Relaxed surfaces of NiPtO3 (R-3)

Miller indices refer to the conventional cell with roughly a = 5.2 Å, c = 13.8 Å. A slab's termination, or an adsorbate's site, needn't be the most stable one. Unless it was free, the lattice is the bulk crystal's, which may come from another functional.

A (01-12) slab (16 Ni, 48 O and 16 Pt atoms), relaxed in r2SCAN+U:
80
Lattice="10.3295 0 0 0 10.9359 0 0 0 20.2985" pbc="T T F"
O 1.882 0.468 5.842
O 7.052 0.474 5.85
O 1.885 5.941 5.852
O 7.052 5.944 5.854
O 0.928 3.241 5.96
O 6.091 3.244 5.955
O 0.923 8.709 5.955
O 6.089 8.714 5.959
Pt 2.584 4.183 6.232
Pt 7.751 4.181 6.231
Pt 2.582 9.646 6.227
Pt 7.748 9.649 6.231
Ni 0.155 1.259 6.322
Ni 5.321 1.263 6.316
Ni 0.153 6.73 6.321
Ni 5.319 6.734 6.321
O 3.687 2.547 6.852
O 8.852 2.547 6.858
O 4.199 5.211 6.908
O 9.365 5.207 6.913
O 3.686 8.017 6.858
O 8.85 8.017 6.86
O 4.196 10.68 6.908
O 9.363 10.676 6.912
Ni 2.628 1.025 7.744
Pt 0.028 3.619 7.691
Pt 5.189 3.622 7.686
Pt 0.027 9.089 7.69
Pt 5.187 9.093 7.692
Ni 7.779 1.036 7.759
Ni 2.615 6.505 7.757
Ni 7.776 6.507 7.755
O 5.967 1.855 8.249
O 0.811 1.851 8.25
O 1.665 4.62 8.271
O 6.83 4.62 8.265
O 0.808 7.322 8.251
O 5.97 7.328 8.255
O 1.669 10.084 8.269
O 6.826 10.093 8.272
O 8.657 0.849 9.538
O 3.476 0.868 9.537
O 4.351 3.614 9.547
O 3.491 6.318 9.534
O 8.666 6.302 9.527
O 9.52 3.611 9.552
O 4.353 9.087 9.557
O 9.519 9.079 9.551
Ni 7.709 4.423 10.037
Ni 7.711 9.893 10.05
Pt 5.13 1.848 10.114
Pt 10.301 1.843 10.113
Ni 2.542 4.432 10.05
Pt 5.13 7.319 10.12
Pt 10.294 7.31 10.113
Ni 2.539 9.901 10.055
O 0.961 0.257 10.895
O 6.124 0.263 10.892
O 1.476 2.918 10.943
O 6.636 2.927 10.942
O 0.947 5.718 10.913
O 6.118 5.728 10.881
O 1.466 8.383 10.952
O 6.636 8.38 10.963
Ni 5.005 4.204 11.479
Ni 10.175 4.19 11.493
Ni 5.009 9.675 11.493
Ni 10.17 9.678 11.49
Pt 2.574 1.286 11.571
Pt 7.738 1.291 11.578
Pt 7.733 6.728 11.583
Pt 2.567 6.754 11.57
O 4.242 2.226 11.846
O 9.402 2.232 11.846
O 4.227 7.692 11.846
O 9.371 7.708 11.833
O 3.279 4.99 11.945
O 8.437 4.979 11.938
O 3.274 10.456 11.951
O 8.437 10.476 11.956

A (01-12) slab with H2O added as an adsorbate (2 H, 16 Ni, 49 O and 16 Pt atoms), relaxed in r2SCAN+U with the first 24 atoms held:
83
Lattice="10.3295 0 0 0 10.9359 0 0 0 20.2985" pbc="T T F"
O 1.882 0.468 5.842
O 7.052 0.474 5.85
O 1.885 5.941 5.852
O 7.052 5.944 5.854
O 0.928 3.241 5.96
O 6.091 3.244 5.955
O 0.923 8.709 5.955
O 6.089 8.714 5.959
Pt 2.584 4.183 6.232
Pt 7.751 4.181 6.231
Pt 2.582 9.646 6.227
Pt 7.748 9.649 6.231
Ni 0.155 1.259 6.322
Ni 5.321 1.263 6.316
Ni 0.153 6.73 6.321
Ni 5.319 6.734 6.321
O 3.687 2.547 6.852
O 8.852 2.547 6.858
O 4.199 5.211 6.908
O 9.365 5.207 6.913
O 3.686 8.017 6.858
O 8.85 8.017 6.86
O 4.196 10.68 6.908
O 9.363 10.676 6.912
Ni 2.628 1.028 7.742
Pt 0.028 3.619 7.692
Pt 5.192 3.618 7.689
Pt 0.026 9.092 7.682
Pt 5.193 9.09 7.693
Ni 7.774 1.037 7.756
Ni 2.621 6.499 7.781
Ni 7.776 6.506 7.756
O 0.806 1.848 8.247
O 0.801 7.318 8.217
O 5.971 7.319 8.239
O 5.966 1.853 8.26
O 1.686 4.612 8.266
O 6.827 4.62 8.269
O 1.667 10.1 8.251
O 6.831 10.089 8.274
O 8.643 0.837 9.538
O 3.472 0.872 9.541
O 8.671 6.298 9.528
O 9.519 9.071 9.548
O 4.372 3.613 9.555
O 9.509 3.603 9.554
O 4.383 9.082 9.565
O 3.431 6.412 9.687
Ni 2.557 4.378 10.043
Ni 7.692 4.413 10.047
Ni 2.557 9.912 10.019
Ni 7.731 9.9 10.043
Pt 5.129 1.839 10.131
Pt 10.289 1.825 10.105
Pt 5.18 7.319 10.139
Pt 10.31 7.299 10.077
O 0.985 5.7 10.789
O 1.504 8.39 10.821
O 0.948 0.246 10.892
O 6.107 0.236 10.921
O 1.47 2.896 10.921
O 6.157 5.715 10.911
O 6.763 8.307 10.905
O 6.639 2.907 10.971
Ni 5.016 4.211 11.512
Ni 10.248 4.167 11.466
Pt 2.575 6.75 11.457
Ni 10.177 9.636 11.474
Ni 4.95 9.653 11.502
Pt 2.562 1.267 11.583
Pt 7.735 1.26 11.59
Pt 7.762 6.745 11.614
O 9.394 2.207 11.845
O 4.225 2.208 11.861
O 3.28 4.954 11.911
O 8.56 5.037 11.891
O 4.312 7.697 11.885
O 9.564 7.655 11.923
O 3.238 10.449 11.973
O 8.441 10.452 11.966
H 0.54 7.166 12.879
O 1.49 7.037 13.227
H 1.523 6.214 13.735

A (01-12) slab with H2O added as an adsorbate (2 H, 16 Ni, 49 O and 16 Pt atoms), relaxed in r2SCAN+U with the first 24 atoms held:
83
Lattice="10.3295 0 0 0 10.9359 0 0 0 20.2985" pbc="T T F"
O 1.882 0.468 5.842
O 7.052 0.474 5.85
O 1.885 5.941 5.852
O 7.052 5.944 5.854
O 0.928 3.241 5.96
O 6.091 3.244 5.955
O 0.923 8.709 5.955
O 6.089 8.714 5.959
Pt 2.584 4.183 6.232
Pt 7.751 4.181 6.231
Pt 2.582 9.646 6.227
Pt 7.748 9.649 6.231
Ni 0.155 1.259 6.322
Ni 5.321 1.263 6.316
Ni 0.153 6.73 6.321
Ni 5.319 6.734 6.321
O 3.687 2.547 6.852
O 8.852 2.547 6.858
O 4.199 5.211 6.908
O 9.365 5.207 6.913
O 3.686 8.017 6.858
O 8.85 8.017 6.86
O 4.196 10.68 6.908
O 9.363 10.676 6.912
Ni 2.627 1.027 7.742
Pt 0.026 3.619 7.693
Pt 5.192 3.623 7.689
Pt 0.027 9.09 7.687
Pt 5.188 9.092 7.693
Ni 7.781 1.037 7.76
Ni 2.618 6.503 7.758
Ni 7.775 6.504 7.755
O 0.808 7.322 8.242
O 0.809 1.852 8.25
O 5.97 1.856 8.252
O 1.665 4.622 8.264
O 6.835 4.616 8.271
O 5.968 7.325 8.258
O 1.67 10.087 8.262
O 6.824 10.093 8.273
O 3.493 0.856 9.53
O 8.652 0.858 9.544
O 3.492 6.309 9.542
O 8.663 6.3 9.524
O 9.514 9.081 9.545
O 4.357 3.614 9.554
O 9.535 3.613 9.561
O 4.354 9.08 9.558
Ni 2.54 4.425 10.036
Ni 7.732 4.414 10.045
Ni 2.542 9.894 10.04
Pt 5.138 1.845 10.116
Pt 10.302 1.846 10.113
Pt 5.131 7.311 10.125
Pt 10.289 7.308 10.098
Ni 7.709 9.893 10.051
O 0.971 0.25 10.883
O 6.122 0.258 10.903
O 1.514 2.879 10.901
O 0.96 5.724 10.872
O 6.115 5.723 10.891
O 1.47 8.385 10.921
O 6.641 2.924 10.95
O 6.638 8.373 10.966
Ni 4.998 4.202 11.485
Ni 5.01 9.663 11.491
Ni 10.171 9.673 11.478
Pt 2.587 1.263 11.565
Pt 7.743 1.284 11.583
Ni 10.246 4.192 11.625
Pt 7.74 6.722 11.586
Pt 2.552 6.767 11.556
O 9.38 7.701 11.826
O 4.244 2.214 11.853
O 9.415 2.205 11.858
O 8.439 4.98 11.94
O 4.229 7.686 11.852
O 3.247 4.967 11.97
O 3.274 10.44 11.967
O 8.44 10.464 11.954
H 1.921 4.473 12.998
O 1.004 4.324 13.366
H 1.032 3.471 13.813

A (01-12) slab with H2O added as an adsorbate (2 H, 16 Ni, 49 O and 16 Pt atoms), relaxed in r2SCAN+U with the first 24 atoms held:
83
Lattice="10.3295 0 0 0 10.9359 0 0 0 20.2985" pbc="T T F"
O 1.882 0.468 5.842
O 7.052 0.474 5.85
O 1.885 5.941 5.852
O 7.052 5.944 5.854
O 0.928 3.241 5.96
O 6.091 3.244 5.955
O 0.923 8.709 5.955
O 6.089 8.714 5.959
Pt 2.584 4.183 6.232
Pt 7.751 4.181 6.231
Pt 2.582 9.646 6.227
Pt 7.748 9.649 6.231
Ni 0.155 1.259 6.322
Ni 5.321 1.263 6.316
Ni 0.153 6.73 6.321
Ni 5.319 6.734 6.321
O 3.687 2.547 6.852
O 8.852 2.547 6.858
O 4.199 5.211 6.908
O 9.365 5.207 6.913
O 3.686 8.017 6.858
O 8.85 8.017 6.86
O 4.196 10.68 6.908
O 9.363 10.676 6.912
Pt 0.029 3.622 7.681
Pt 5.193 3.618 7.688
Pt 0.028 9.089 7.687
Pt 5.188 9.089 7.695
Ni 2.627 1.028 7.773
Ni 7.778 1.034 7.76
Ni 2.623 6.507 7.765
Ni 7.767 6.51 7.754
O 0.81 1.85 8.23
O 5.963 1.843 8.228
O 0.809 7.321 8.244
O 1.664 4.636 8.252
O 6.833 4.619 8.259
O 5.958 7.319 8.254
O 1.675 10.086 8.264
O 6.827 10.09 8.272
O 8.668 0.836 9.543
O 9.524 3.607 9.541
O 8.662 6.296 9.523
O 9.518 9.073 9.55
O 4.375 3.612 9.566
O 3.463 6.315 9.585
O 4.356 9.087 9.562
O 3.39 0.94 9.668
Ni 2.565 4.447 10.002
Ni 7.722 4.421 10.017
Ni 2.544 9.88 10.039
Ni 7.708 9.88 10.044
Pt 5.155 1.831 10.115
Pt 10.313 1.839 10.087
Pt 5.121 7.312 10.143
Pt 10.291 7.3 10.103
O 1.528 2.921 10.843
O 0.964 0.247 10.865
O 6.15 0.241 10.898
O 6.703 2.89 10.895
O 0.948 5.706 10.911
O 6.116 5.716 10.895
O 1.468 8.388 10.921
O 6.652 8.366 10.961
Pt 2.587 1.284 11.53
Ni 5.114 4.112 11.493
Ni 10.167 4.178 11.458
Ni 5.035 9.652 11.529
Ni 10.168 9.664 11.475
Pt 7.769 1.268 11.578
Pt 7.736 6.717 11.577
Pt 2.521 6.814 11.586
O 9.445 2.217 11.849
O 9.378 7.695 11.83
O 4.341 2.207 11.89
O 8.437 4.965 11.933
O 4.258 7.736 11.881
O 3.308 10.481 11.92
O 3.385 4.989 12.004
O 8.464 10.47 12.003
H 2.926 4.511 12.706
H 0.939 1.561 13.251
O 1.894 1.73 13.285

A (01-12) slab (16 Ni, 48 O and 16 Pt atoms, net moment 2 μB), relaxed in r2SCAN+U with the first 24 atoms held:
80
Lattice="10.3295 0 0 0 10.9359 0 0 0 20.2985" pbc="T T F"
O 1.882 0.468 5.842
O 7.052 0.474 5.85
O 1.885 5.941 5.852
O 7.052 5.944 5.854
O 0.928 3.241 5.96
O 6.091 3.244 5.955
O 0.923 8.709 5.955
O 6.089 8.714 5.959
Pt 2.584 4.183 6.232
Pt 7.751 4.181 6.231
Pt 2.582 9.646 6.227
Pt 7.748 9.649 6.231
Ni 0.155 1.259 6.322
Ni 5.321 1.263 6.316
Ni 0.153 6.73 6.321
Ni 5.319 6.734 6.321
O 3.687 2.547 6.852
O 8.852 2.547 6.858
O 4.199 5.211 6.908
O 9.365 5.207 6.913
O 3.686 8.017 6.858
O 8.85 8.017 6.86
O 4.196 10.68 6.908
O 9.363 10.676 6.912
Pt 0.028 3.62 7.686
Pt 5.194 3.621 7.686
Pt 0.031 9.089 7.69
Pt 5.19 9.093 7.686
Ni 2.601 1.029 7.751
Ni 7.782 1.035 7.758
Ni 2.614 6.506 7.756
Ni 7.763 6.502 7.754
O 0.808 1.851 8.236
O 5.974 1.851 8.227
O 0.81 7.321 8.234
O 5.973 7.325 8.234
O 1.665 4.624 8.259
O 6.844 4.619 8.267
O 1.683 10.086 8.269
O 6.828 10.094 8.264
O 8.662 0.832 9.535
O 9.524 3.617 9.542
O 3.502 6.299 9.528
O 4.364 9.086 9.545
O 4.371 3.597 9.553
O 9.536 9.069 9.557
O 3.399 0.938 9.671
O 8.562 6.401 9.671
Ni 2.562 4.42 10.027
Ni 7.696 4.353 10.044
Ni 7.728 9.892 10.036
Pt 5.163 1.832 10.116
Pt 10.301 1.841 10.101
Pt 5.135 7.309 10.1
Pt 10.325 7.305 10.124
Ni 2.533 9.813 10.052
O 0.956 0.236 10.85
O 6.156 0.246 10.891
O 1.489 2.927 10.89
O 6.673 2.865 10.916
O 0.98 5.715 10.888
O 6.109 5.696 10.864
O 1.501 8.328 10.943
O 6.658 8.382 10.9
Pt 2.597 1.26 11.449
Ni 5.014 4.139 11.503
Ni 10.204 4.198 11.486
Pt 7.759 6.719 11.45
Ni 10.165 9.619 11.5
Ni 5.041 9.674 11.5
Pt 7.774 1.252 11.588
Pt 2.604 6.7 11.592
O 4.246 7.684 11.839
O 4.321 2.201 11.878
O 9.429 2.206 11.851
O 8.469 4.941 11.88
O 3.29 4.953 11.946
O 9.468 7.669 11.878
O 3.304 10.422 11.879
O 8.461 10.451 11.996

A (01-12) slab with NH3 added as an adsorbate (3 H, 1 N, 16 Ni, 48 O and 16 Pt atoms, net moment 2 μB), relaxed in r2SCAN+U with the first 24 atoms held:
84
Lattice="10.3295 0 0 0 10.9359 0 0 0 20.2985" pbc="T T F"
O 1.882 0.468 5.842
O 7.052 0.474 5.85
O 1.885 5.941 5.852
O 7.052 5.944 5.854
O 0.928 3.241 5.96
O 6.091 3.244 5.955
O 0.923 8.709 5.955
O 6.089 8.714 5.959
Pt 2.584 4.183 6.232
Pt 7.751 4.181 6.231
Pt 2.582 9.646 6.227
Pt 7.748 9.649 6.231
Ni 0.155 1.259 6.322
Ni 5.321 1.263 6.316
Ni 0.153 6.73 6.321
Ni 5.319 6.734 6.321
O 3.687 2.547 6.852
O 8.852 2.547 6.858
O 4.199 5.211 6.908
O 9.365 5.207 6.913
O 3.686 8.017 6.858
O 8.85 8.017 6.86
O 4.196 10.68 6.908
O 9.363 10.676 6.912
Pt 0.03 3.62 7.687
Pt 5.192 3.615 7.688
Pt 0.027 9.091 7.681
Pt 5.19 9.09 7.696
Ni 2.635 1.029 7.756
Ni 7.772 1.038 7.758
Ni 2.62 6.501 7.778
Ni 7.775 6.504 7.759
O 5.959 1.843 8.24
O 0.811 1.85 8.242
O 0.808 7.323 8.231
O 5.958 7.317 8.247
O 1.665 10.102 8.249
O 1.677 4.621 8.263
O 6.833 4.616 8.265
O 6.827 10.092 8.269
O 8.655 0.837 9.537
O 4.36 3.611 9.547
O 9.522 3.606 9.55
O 8.676 6.299 9.531
O 9.518 9.074 9.539
O 3.449 0.863 9.591
O 4.37 9.085 9.579
O 3.364 6.435 9.687
Ni 2.559 4.405 10.033
Ni 7.715 4.416 10.035
Ni 2.554 9.917 10.004
Ni 7.718 9.894 10.034
Pt 5.126 1.837 10.13
Pt 10.299 1.832 10.101
Pt 5.144 7.302 10.129
Pt 10.307 7.311 10.092
O 0.961 0.246 10.89
O 6.128 0.252 10.908
O 1.478 2.921 10.904
O 6.66 2.906 10.919
O 0.96 5.714 10.862
O 6.142 5.712 10.886
O 6.69 8.348 10.923
O 1.504 8.405 10.876
Ni 10.144 9.675 11.445
Ni 5.033 4.172 11.503
Ni 10.187 4.179 11.471
Pt 2.571 6.741 11.545
Ni 5.119 9.592 11.499
Pt 7.744 1.284 11.577
Pt 2.532 1.352 11.581
Pt 7.761 6.71 11.578
O 9.416 2.218 11.846
O 9.426 7.695 11.845
O 4.287 2.26 11.888
O 3.309 4.966 11.891
O 4.317 7.673 11.906
O 8.476 4.967 11.959
O 3.396 10.47 12.012
O 8.431 10.462 11.966
H 2.911 9.992 12.693
N 1.862 7.012 13.301
H 0.856 7.076 13.426
H 2.417 6.858 14.133

A (01-12) slab with NH3 added as an adsorbate (3 H, 1 N, 16 Ni, 48 O and 16 Pt atoms), relaxed in r2SCAN+U with the first 24 atoms held:
84
Lattice="10.3295 0 0 0 10.9359 0 0 0 20.2985" pbc="T T F"
O 1.882 0.468 5.842
O 7.052 0.474 5.85
O 1.885 5.941 5.852
O 7.052 5.944 5.854
O 0.928 3.241 5.96
O 6.091 3.244 5.955
O 0.923 8.709 5.955
O 6.089 8.714 5.959
Pt 2.584 4.183 6.232
Pt 7.751 4.181 6.231
Pt 2.582 9.646 6.227
Pt 7.748 9.649 6.231
Ni 0.155 1.259 6.322
Ni 5.321 1.263 6.316
Ni 0.153 6.73 6.321
Ni 5.319 6.734 6.321
O 3.687 2.547 6.852
O 8.852 2.547 6.858
O 4.199 5.211 6.908
O 9.365 5.207 6.913
O 3.686 8.017 6.858
O 8.85 8.017 6.86
O 4.196 10.68 6.908
O 9.363 10.676 6.912
Ni 2.626 1.027 7.744
Pt 0.026 3.62 7.695
Pt 5.191 3.621 7.688
Pt 0.026 9.089 7.688
Pt 5.187 9.093 7.692
Ni 7.78 1.038 7.758
Ni 2.616 6.504 7.756
Ni 7.776 6.504 7.756
O 0.807 7.32 8.241
O 0.811 1.855 8.254
O 5.966 1.854 8.251
O 1.665 4.62 8.267
O 6.835 4.615 8.269
O 5.969 7.327 8.255
O 1.67 10.086 8.264
O 6.824 10.094 8.27
O 3.486 0.857 9.535
O 8.654 0.859 9.54
O 3.497 6.307 9.534
O 8.664 6.301 9.527
O 9.514 9.077 9.547
O 4.356 3.612 9.553
O 9.536 3.618 9.566
O 4.352 9.082 9.556
Ni 2.54 4.422 10.043
Ni 7.73 4.416 10.041
Ni 2.542 9.898 10.044
Ni 7.708 9.89 10.046
Pt 5.135 1.843 10.116
Pt 10.301 1.848 10.116
Pt 5.132 7.313 10.118
Pt 10.295 7.305 10.102
O 0.965 0.249 10.885
O 6.118 0.254 10.898
O 1.506 2.884 10.921
O 6.642 2.923 10.945
O 0.964 5.724 10.878
O 6.118 5.724 10.875
O 1.475 8.381 10.924
O 6.64 8.375 10.957
Ni 5.004 4.206 11.471
Ni 5.007 9.662 11.487
Ni 10.164 9.669 11.472
Pt 2.581 1.266 11.571
Pt 7.739 1.28 11.575
Ni 10.229 4.189 11.64
Pt 7.738 6.727 11.58
Pt 2.564 6.76 11.552
O 4.236 7.688 11.85
O 9.39 7.695 11.837
O 4.244 2.209 11.855
O 9.406 2.196 11.857
O 8.421 4.982 11.946
O 3.272 4.981 11.967
O 3.272 10.439 11.97
O 8.435 10.458 11.951
H 1.769 4.446 13.253
N 0.777 4.306 13.48
H 0.68 3.449 14.011
H 0.463 5.078 14.054

A (01-12) slab with NH3 added as an adsorbate (3 H, 1 N, 16 Ni, 48 O and 16 Pt atoms, net moment 2 μB), relaxed in r2SCAN+U with the first 24 atoms held:
84
Lattice="10.3295 0 0 0 10.9359 0 0 0 20.2985" pbc="T T F"
O 1.882 0.468 5.842
O 7.052 0.474 5.85
O 1.885 5.941 5.852
O 7.052 5.944 5.854
O 0.928 3.241 5.96
O 6.091 3.244 5.955
O 0.923 8.709 5.955
O 6.089 8.714 5.959
Pt 2.584 4.183 6.232
Pt 7.751 4.181 6.231
Pt 2.582 9.646 6.227
Pt 7.748 9.649 6.231
Ni 0.155 1.259 6.322
Ni 5.321 1.263 6.316
Ni 0.153 6.73 6.321
Ni 5.319 6.734 6.321
O 3.687 2.547 6.852
O 8.852 2.547 6.858
O 4.199 5.211 6.908
O 9.365 5.207 6.913
O 3.686 8.017 6.858
O 8.85 8.017 6.86
O 4.196 10.68 6.908
O 9.363 10.676 6.912
Ni 2.627 1.028 7.744
Pt 0.029 3.62 7.693
Pt 5.191 3.619 7.688
Pt 0.027 9.091 7.683
Pt 5.191 9.09 7.692
Ni 7.775 1.037 7.756
Ni 2.623 6.5 7.783
Ni 7.777 6.506 7.752
O 0.805 7.319 8.22
O 5.967 7.317 8.235
O 0.807 1.851 8.25
O 5.966 1.854 8.257
O 1.681 4.613 8.269
O 6.829 4.619 8.268
O 1.666 10.099 8.255
O 6.826 10.094 8.271
O 8.648 0.84 9.539
O 3.47 0.869 9.546
O 8.683 6.291 9.518
O 9.513 9.068 9.544
O 4.367 3.612 9.552
O 9.513 3.609 9.558
O 4.373 9.078 9.562
O 3.418 6.399 9.663
Ni 2.561 4.395 10.048
Ni 7.702 4.425 10.042
Ni 2.548 9.907 10.026
Ni 7.719 9.905 10.042
Pt 5.129 1.84 10.126
Pt 10.292 1.83 10.111
Pt 5.172 7.313 10.126
Pt 10.311 7.302 10.087
O 0.983 5.71 10.819
O 1.499 8.393 10.848
O 0.943 0.248 10.9
O 6.111 0.242 10.913
O 1.472 2.901 10.93
O 6.157 5.711 10.891
O 6.753 8.312 10.886
O 6.646 2.912 10.956
Ni 5.028 4.209 11.496
Ni 10.237 4.182 11.455
Pt 2.594 6.752 11.479
Ni 10.15 9.638 11.458
Ni 4.953 9.657 11.485
Pt 2.562 1.268 11.588
Pt 7.736 1.269 11.588
Pt 7.759 6.746 11.592
O 9.393 2.218 11.85
O 4.23 2.203 11.86
O 3.305 4.955 11.919
O 8.546 5.035 11.92
O 4.324 7.694 11.886
O 9.526 7.674 11.906
O 3.235 10.441 11.987
O 8.436 10.466 11.984
H 0.734 7.178 13.135
N 1.743 7.052 13.312
H 2.126 7.891 13.739
H 1.914 6.254 13.918

A (01-12) slab (16 Ni, 48 O and 16 Pt atoms, net moment 2 μB), relaxed in r2SCAN+U with the first 24 atoms held:
80
Lattice="10.3295 0 0 0 10.9359 0 0 0 20.2985" pbc="T T F"
O 1.882 0.468 5.842
O 7.052 0.474 5.85
O 1.885 5.941 5.852
O 7.052 5.944 5.854
O 0.928 3.241 5.96
O 6.091 3.244 5.955
O 0.923 8.709 5.955
O 6.089 8.714 5.959
Pt 2.584 4.183 6.232
Pt 7.751 4.181 6.231
Pt 2.582 9.646 6.227
Pt 7.748 9.649 6.231
Ni 0.155 1.259 6.322
Ni 5.321 1.263 6.316
Ni 0.153 6.73 6.321
Ni 5.319 6.734 6.321
O 3.687 2.547 6.852
O 8.852 2.547 6.858
O 4.199 5.211 6.908
O 9.365 5.207 6.913
O 3.686 8.017 6.858
O 8.85 8.017 6.86
O 4.196 10.68 6.908
O 9.363 10.676 6.912
Ni 2.624 1.026 7.746
Pt 0.028 3.62 7.695
Pt 5.19 3.617 7.688
Pt 0.028 9.09 7.685
Pt 5.193 9.093 7.69
Ni 7.775 1.037 7.756
Ni 2.604 6.503 7.754
Ni 7.782 6.506 7.751
O 0.813 7.319 8.212
O 5.976 7.323 8.228
O 0.806 1.851 8.255
O 5.963 1.853 8.254
O 1.684 4.614 8.27
O 6.828 4.616 8.267
O 1.667 10.096 8.259
O 6.828 10.096 8.269
O 8.643 0.84 9.538
O 3.463 0.871 9.546
O 4.36 3.613 9.547
O 8.681 6.296 9.517
O 9.527 9.07 9.547
O 9.518 3.609 9.562
O 4.38 9.083 9.563
O 3.426 6.419 9.669
Ni 2.539 4.347 10.049
Ni 7.704 4.419 10.038
Ni 2.545 9.905 10.039
Ni 7.732 9.903 10.037
Pt 5.124 1.839 10.125
Pt 10.286 1.827 10.12
Pt 5.184 7.319 10.12
Pt 10.318 7.302 10.09
O 0.997 5.708 10.811
O 0.935 0.241 10.916
O 6.104 0.242 10.909
O 6.155 5.704 10.879
O 6.755 8.309 10.864
O 1.511 8.377 10.87
O 1.46 2.895 10.952
O 6.642 2.909 10.955
Pt 2.618 6.737 11.439
Ni 5.038 4.199 11.501
Ni 10.245 4.191 11.482
Ni 10.155 9.616 11.502
Ni 4.957 9.656 11.501
Pt 2.56 1.261 11.594
Pt 7.73 1.262 11.588
Pt 7.765 6.743 11.576
O 4.227 2.201 11.858
O 9.383 2.212 11.853
O 3.312 4.954 11.886
O 8.538 5.027 11.904
O 4.334 7.692 11.88
O 9.514 7.67 11.879
O 3.24 10.443 11.976
O 8.425 10.456 11.971
